Relaxed structures from a DFT study of an adlayer of NiCp on Ni/Si-terminated NiSi(111)

They can include metastable forms and reference structures, such as a clean host or a free molecule. Learned potentials proposed many of the starting structures, and made any amorphous part.

A slab (C40H40Ni64Si64), relaxed in rev-vdW-DF2 with the first 68 atoms held:
208
Lattice="12.7812 0 0 -2.3901 12.0786 0 0 0 27.5" pbc="T T F"
Si 12.391 1.375 6
Si 5.402 4.395 6
Si 11.195 7.415 6
Si 4.207 10.434 6
Ni 7.761 0.351 6.214
Ni 0.773 3.371 6.214
Ni 6.566 6.391 6.214
Ni -0.422 9.41 6.214
Si 2.795 2.331 6.349
Si 8.588 5.351 6.349
Si 1.6 8.37 6.349
Si 7.393 11.39 6.349
Si 8.068 2.721 6.425
Si 1.08 5.741 6.425
Si 6.873 8.76 6.425
Si -0.115 11.78 6.425
Ni 10.09 1.681 6.56
Ni 3.102 4.701 6.56
Ni 8.895 7.721 6.56
Ni 1.907 10.74 6.56
Si 5.46 0.657 6.774
Si 11.253 3.677 6.774
Si 4.265 6.697 6.774
Si 10.058 9.716 6.774
Ni 4.741 2.824 7.511
Ni 10.534 5.844 7.511
Ni 3.546 8.863 7.511
Ni 9.339 11.883 7.511
Ni 1.213 1.257 7.78
Ni 7.007 4.277 7.78
Ni 0.018 7.296 7.78
Ni 5.811 10.316 7.78
Si 7.483 0.404 8.517
Si 0.494 3.424 8.517
Si 6.288 6.443 8.517
Si -0.701 9.463 8.517
Ni 8.646 2.4 8.731
Ni 1.658 5.42 8.731
Ni 7.451 8.439 8.731
Ni 0.463 11.459 8.731
Si 10.668 1.36 8.866
Si 3.16 1.75 8.942
Si 3.68 4.379 8.866
Si 8.953 4.77 8.942
Si 9.473 7.399 8.866
Si 1.965 7.789 8.942
Si 2.485 10.419 8.866
Si 7.758 10.809 8.942
Ni 5.182 0.71 9.077
Ni 10.975 3.73 9.077
Ni 3.987 6.749 9.077
Ni 9.78 9.769 9.077
Si 6.345 2.706 9.291
Si -0.643 5.725 9.291
Si 5.15 8.745 9.291
Si -1.838 11.765 9.291
Ni -0.167 1.853 10.028
Ni 5.627 4.873 10.028
Ni -1.362 7.892 10.028
Ni 4.432 10.912 10.028
Ni 9.087 0.286 10.296
Ni 2.099 3.305 10.296
Ni 7.892 6.325 10.296
Ni 0.903 9.345 10.296
Si 8.368 2.453 11.033
Si 1.38 5.472 11.033
Si 7.173 8.492 11.033
Si 0.185 11.512 11.033
Ni 3.747 1.432 11.217
Ni 9.531 4.455 11.21
Ni 2.538 7.462 11.219
Ni 8.338 10.476 11.221
Si 5.788 0.379 11.44
Si 11.549 3.386 11.422
Si 4.557 6.4 11.449
Si 11.037 0.763 11.459
Si 4.031 3.798 11.487
Si 9.825 6.825 11.487
Si 10.374 9.425 11.471
Si 2.859 9.83 11.452
Ni 6.05 2.746 11.612
Ni -0.942 5.772 11.594
Ni 4.865 8.783 11.596
Ni -2.124 11.794 11.605
Si 1.447 1.712 11.75
Si 7.229 4.735 11.751
Si 0.224 7.781 11.776
Si 6.022 10.802 11.778
Ni 0.719 3.881 12.534
Ni 6.519 6.899 12.545
Ni 7.719 0.909 12.637
Ni -0.454 9.962 12.625
Ni 1.796 11.366 12.748
Ni 9.973 2.304 12.764
Ni 2.959 5.345 12.834
Ni 8.753 8.361 12.829
Si 3.444 1.413 13.542
Si 9.227 4.43 13.524
Si 2.249 7.484 13.548
Si 8.03 10.499 13.554
Ni 11.526 0.458 13.734
Ni 3.362 9.523 13.731
Ni 4.514 3.487 13.765
Ni 10.319 6.498 13.77
Ni 1.069 1.61 13.935
Ni 6.862 4.634 13.939
Si -0.605 5.246 13.915
Si 5.216 8.275 13.937
Si 6.359 2.239 14.017
Ni -0.118 7.662 13.969
Ni 5.683 10.685 13.97
Si -1.821 11.275 14.007
Si 11.861 2.785 14.155
Si 4.884 5.819 14.166
Si 10.645 8.819 14.222
Si 3.654 11.847 14.172
Si 2.277 3.568 14.301
Si 8.091 6.597 14.309
Si 1.161 9.659 14.343
Si 9.329 0.603 14.386
Ni 8.455 2.673 14.746
Ni 0.288 11.71 14.718
Ni 1.438 5.719 14.801
Ni 7.27 8.729 14.835
Ni 10.596 1.863 15.94
Ni 3.468 4.719 15.903
Ni 9.281 7.651 16.002
Ni 2.397 10.864 15.968
H 9.797 4.576 16.132
H 0.001 7.441 16.167
H 1.283 0.982 16.298
H 7.203 4.25 16.257
H 6.011 10.527 16.253
H 3.851 1.422 16.411
H 5.217 3.25 16.446
C 0.824 6.769 16.407
C 1.984 0.185 16.511
H 12.21 0.383 16.538
C 7.897 3.456 16.521
C 9.323 3.671 16.508
H 2.549 8.171 16.468
H 4.164 9.512 16.497
C 6.756 9.773 16.484
H 10.991 6.19 16.582
C 3.39 0.464 16.653
C 2.161 7.177 16.669
H 8.584 11.02 16.656
C 0.71 5.383 16.75
H 5.54 7.902 16.836
C 6.512 8.389 16.773
C 8.104 10.062 16.818
H 0.65 2.759 16.914
H -0.213 4.819 16.86
H 5.009 12.063 17.036
H 6.218 5.703 17.061
C 4.839 3.912 17.235
C 11.931 1.109 17.31
C 2.838 6.127 17.348
C 3.795 10.151 17.307
C 1.961 4.991 17.367
C 10.583 6.778 17.411
C 7.701 7.876 17.421
C -0.721 11.155 17.406
C 8.659 8.944 17.5
H -1.707 10.709 17.513
C 0.07 2.201 17.645
C 7.617 2.508 17.593
C 9.891 2.868 17.564
H -0.738 8.522 17.564
C 1.517 11.633 17.644
C 5.653 5.038 17.709
C 4.534 11.352 17.711
H 6.625 2.154 17.864
H 2.068 4.13 18.018
H 3.729 6.247 17.957
H 7.717 6.976 18.027
H 10.786 3.167 18.105
C -1.372 7.802 18.07
C 0.416 10.786 18.07
C 8.79 2.167 18.201
H 9.505 8.983 18.18
H 2.349 11.894 18.293
C 4.271 3.322 18.441
H 9.209 5.257 18.392
H 3.65 2.428 18.474
C 9.887 6.1 18.5
C 11.437 0.62 18.596
H 2.817 8.593 18.645
C 3.366 9.527 18.557
H 8.363 11.863 18.73
H 0.517 9.989 18.803
H 8.917 1.481 19.033
C 0.061 2.386 19.005
C 5.507 5.155 19.068
C 4.48 11.459 19.081
C 11.157 7.778 19.416
C 4.645 4.083 19.523
C 11.972 1.394 19.595
H 0.609 3.148 19.56
C 3.773 10.317 19.606
H 7.273 0.194 19.682
H 5.944 5.927 19.702
C 10.206 6.717 19.684
H -1.202 8.452 20.161
H 4.364 3.902 20.561
H 11.781 1.283 20.662
H 9.825 6.444 20.667
H 3.591 10.121 20.662

A slab (C40H40Ni64Si64), relaxed in rev-vdW-DF2 with the first 68 atoms held:
208
Lattice="12.7812 0 0 -2.3901 12.0786 0 0 0 27.5" pbc="T T F"
Si 12.391 1.375 6
Si 5.402 4.395 6
Si 11.195 7.415 6
Si 4.207 10.434 6
Ni 7.761 0.351 6.214
Ni 0.773 3.371 6.214
Ni 6.566 6.391 6.214
Ni -0.422 9.41 6.214
Si 2.795 2.331 6.349
Si 8.588 5.351 6.349
Si 1.6 8.37 6.349
Si 7.393 11.39 6.349
Si 8.068 2.721 6.425
Si 1.08 5.741 6.425
Si 6.873 8.76 6.425
Si -0.115 11.78 6.425
Ni 10.09 1.681 6.56
Ni 3.102 4.701 6.56
Ni 8.895 7.721 6.56
Ni 1.907 10.74 6.56
Si 5.46 0.657 6.774
Si 11.253 3.677 6.774
Si 4.265 6.697 6.774
Si 10.058 9.716 6.774
Ni 4.741 2.824 7.511
Ni 10.534 5.844 7.511
Ni 3.546 8.863 7.511
Ni 9.339 11.883 7.511
Ni 1.213 1.257 7.78
Ni 7.007 4.277 7.78
Ni 0.018 7.296 7.78
Ni 5.811 10.316 7.78
Si 7.483 0.404 8.517
Si 0.494 3.424 8.517
Si 6.288 6.443 8.517
Si -0.701 9.463 8.517
Ni 8.646 2.4 8.731
Ni 1.658 5.42 8.731
Ni 7.451 8.439 8.731
Ni 0.463 11.459 8.731
Si 10.668 1.36 8.866
Si 3.16 1.75 8.942
Si 3.68 4.379 8.866
Si 8.953 4.77 8.942
Si 9.473 7.399 8.866
Si 1.965 7.789 8.942
Si 2.485 10.419 8.866
Si 7.758 10.809 8.942
Ni 5.182 0.71 9.077
Ni 10.975 3.73 9.077
Ni 3.987 6.749 9.077
Ni 9.78 9.769 9.077
Si 6.345 2.706 9.291
Si -0.643 5.725 9.291
Si 5.15 8.745 9.291
Si -1.838 11.765 9.291
Ni -0.167 1.853 10.028
Ni 5.627 4.873 10.028
Ni -1.362 7.892 10.028
Ni 4.432 10.912 10.028
Ni 9.087 0.286 10.296
Ni 2.099 3.305 10.296
Ni 7.892 6.325 10.296
Ni 0.903 9.345 10.296
Si 8.368 2.453 11.033
Si 1.38 5.472 11.033
Si 7.173 8.492 11.033
Si 0.185 11.512 11.033
Ni 3.747 1.433 11.217
Ni 9.532 4.455 11.21
Ni 2.539 7.463 11.219
Ni 8.338 10.476 11.221
Si 5.789 0.381 11.439
Si 11.55 3.387 11.422
Si 4.559 6.401 11.449
Si 11.037 0.764 11.459
Si 4.031 3.799 11.487
Si 9.825 6.825 11.488
Si 10.375 9.426 11.471
Si 2.859 9.831 11.452
Ni 6.051 2.747 11.612
Ni -0.942 5.772 11.594
Ni 4.866 8.783 11.597
Ni -2.124 11.795 11.605
Si 1.448 1.712 11.751
Si 7.229 4.736 11.751
Si 0.224 7.781 11.776
Si 6.023 10.802 11.777
Ni 0.72 3.881 12.535
Ni 6.52 6.901 12.548
Ni 7.72 0.91 12.637
Ni -0.454 9.962 12.624
Ni 1.797 11.368 12.747
Ni 9.975 2.306 12.765
Ni 2.961 5.347 12.835
Ni 8.754 8.363 12.829
Si 3.446 1.415 13.545
Si 9.228 4.432 13.522
Si 2.251 7.485 13.549
Si 8.033 10.501 13.554
Ni 11.529 0.46 13.734
Ni 3.365 9.525 13.73
Ni 4.516 3.489 13.765
Ni 10.321 6.5 13.771
Ni 1.072 1.612 13.936
Ni 6.865 4.637 13.941
Si -0.604 5.248 13.915
Si 5.222 8.281 13.941
Si 6.361 2.243 14.018
Ni -0.117 7.665 13.969
Ni 5.687 10.688 13.969
Si -1.817 11.278 14.007
Si 11.865 2.788 14.153
Si 4.887 5.823 14.164
Si 10.644 8.821 14.224
Si 3.657 11.85 14.166
Si 2.28 3.571 14.303
Si 8.095 6.601 14.312
Si 1.163 9.66 14.339
Si 9.332 0.605 14.386
Ni 8.457 2.675 14.748
Ni 0.292 11.71 14.72
Ni 1.439 5.721 14.801
Ni 7.277 8.733 14.839
Ni 10.603 1.869 15.937
Ni 3.474 4.727 15.899
Ni 9.288 7.646 16.012
Ni 2.405 10.864 15.961
H 9.819 4.578 16.116
H -0.004 7.442 16.166
H 1.285 0.955 16.317
H 7.226 4.265 16.26
H 6.059 10.553 16.267
H 3.85 1.409 16.43
H 5.23 3.259 16.441
C 0.823 6.774 16.407
C 1.99 0.16 16.52
H 12.216 0.392 16.532
C 7.917 3.469 16.523
C 9.344 3.677 16.5
H 2.539 8.187 16.469
H 4.192 9.533 16.468
C 6.794 9.787 16.494
H 10.992 6.178 16.593
C 3.394 0.447 16.664
C 0.717 5.388 16.75
C 2.157 7.191 16.669
H 8.639 11.01 16.671
H 5.553 7.934 16.849
C 6.531 8.407 16.782
C 8.145 10.06 16.832
H 0.669 2.761 16.899
H -0.203 4.819 16.862
H 7.394 0.017 16.998
H 6.221 5.719 17.044
C 4.85 3.922 17.228
C 11.942 1.12 17.304
C 2.842 6.142 17.343
C 3.824 10.165 17.284
C 1.971 5.002 17.364
C 10.581 6.76 17.425
C 7.712 7.879 17.432
C -0.708 11.121 17.407
C 8.683 8.935 17.516
H -1.692 10.669 17.51
C 0.09 2.207 17.634
C 7.637 2.533 17.607
C 9.913 2.883 17.562
H -0.717 8.482 17.613
C 1.527 11.611 17.648
C 5.66 5.054 17.696
C 4.547 11.379 17.678
H 6.646 2.187 17.887
H 3.736 6.265 17.947
H 2.083 4.142 18.015
H 7.716 6.978 18.037
H 10.813 3.183 18.096
C -1.365 7.764 18.104
C 0.432 10.754 18.067
C 8.813 2.193 18.212
H 9.528 8.964 18.199
H 2.358 11.872 18.299
C 4.286 3.336 18.436
H 9.179 5.245 18.379
H 3.669 2.438 18.474
C 9.87 6.076 18.501
C 3.421 9.534 18.539
C 11.454 0.633 18.593
H 2.889 8.591 18.634
H 8.375 11.881 18.731
H 0.538 9.952 18.795
C 0.091 2.392 18.994
C 4.51 11.484 19.05
H 8.942 1.518 19.053
C 5.516 5.175 19.055
C 11.157 7.724 19.448
H 0.647 3.15 19.546
C 4.659 4.102 19.516
H 7.296 0.225 19.646
C 11.999 1.405 19.589
C 3.829 10.329 19.582
H 5.95 5.951 19.685
C 10.19 6.671 19.695
H -1.197 8.379 20.206
H 4.381 3.923 20.554
H 3.664 10.129 20.641
H 11.814 1.296 20.657
H 9.799 6.39 20.673
